Relaxed point defects in Hf8N16Li15 (P3m1)

Each is one defect in a periodic cell, named by the atoms that it adds and removes. Nearby atoms may have rearranged, and its site needn't be the most stable one. Unless it was free, the lattice is the bulk crystal's, which may come from another functional.

One interstitial H atom (HHf8Li15N16), relaxed in r2SCAN with the lattice free:
40
Lattice="6.4801 0.0182 -0.032 3.2243 -5.6211 -0.032 0.053 -0.0306 -10.8526" pbc="T T T"
Hf 1.658 -2.771 -10.812
N 6.54 -3.759 -9.772
N 3.314 -3.727 -9.701
N 1.73 -0.885 -9.74
N 4.933 -0.902 -9.626
H 5.725 -1.36 -9.15
Li 4.954 -4.674 -8.811
Li 8.118 -4.636 -8.806
Li 3.279 -1.812 -8.774
Li 6.499 -3.452 -7.694
Li 1.443 -1.002 -7.662
Li 3.273 -3.704 -7.543
Li 4.935 -0.904 -7.503
N 4.854 -4.617 -6.697
N 8.104 -4.603 -6.717
N 3.244 -1.816 -6.685
N 6.472 -1.791 -6.603
Hf 6.462 -5.545 -5.585
Hf 3.243 -5.572 -5.46
Hf 1.629 -2.754 -5.454
Hf 4.876 -2.744 -5.459
N 3.245 -3.688 -4.252
N 6.49 -3.688 -4.283
N 1.644 -0.876 -4.251
N 4.877 -0.87 -4.271
Li 4.886 -4.635 -3.417
Li 8.088 -4.647 -3.45
Li 3.273 -1.781 -3.418
Li 6.489 -1.801 -3.419
Li 3.213 -3.669 -2.159
Li 6.53 -3.667 -2.166
Li 1.645 -0.922 -2.134
Li 4.889 -0.877 -2.136
N 4.876 -4.629 -1.264
N 8.124 -4.636 -1.269
N 3.282 -1.818 -1.237
N 6.491 -1.802 -1.244
Hf 6.475 -5.552 -0.113
Hf 3.284 -5.546 -0.089
Hf 4.874 -2.792 -0.088
